Relaxed crystal structures

MgTe (P63/mmc), relaxed in HSE06:
{"group": "P6_3/mmc", "cell": {"a": 4.095, "c": 7.553}, "sites": [["Te", "2a", 0, 0, 0], ["Mg", "2c", "1/3", "2/3", 0.25]]}

MgTe (Pm-3m), relaxed in HSE06:
{"group": "Pm-3m", "cell": {"a": 3.694}, "sites": [["Mg", "1a", 0, 0, 0], ["Te", "1b", 0.5, 0.5, 0.5]]}

MgTe (P63/mmc), relaxed in HSE06:
{"group": "P6_3/mmc", "cell": {"a": 4.202, "c": 13.653}, "sites": [["Mg", "4f", "1/3", "2/3", 0.1248], ["Te", "2a", 0, 0, 0], ["Te", "2d", "1/3", "2/3", 0.75]]}
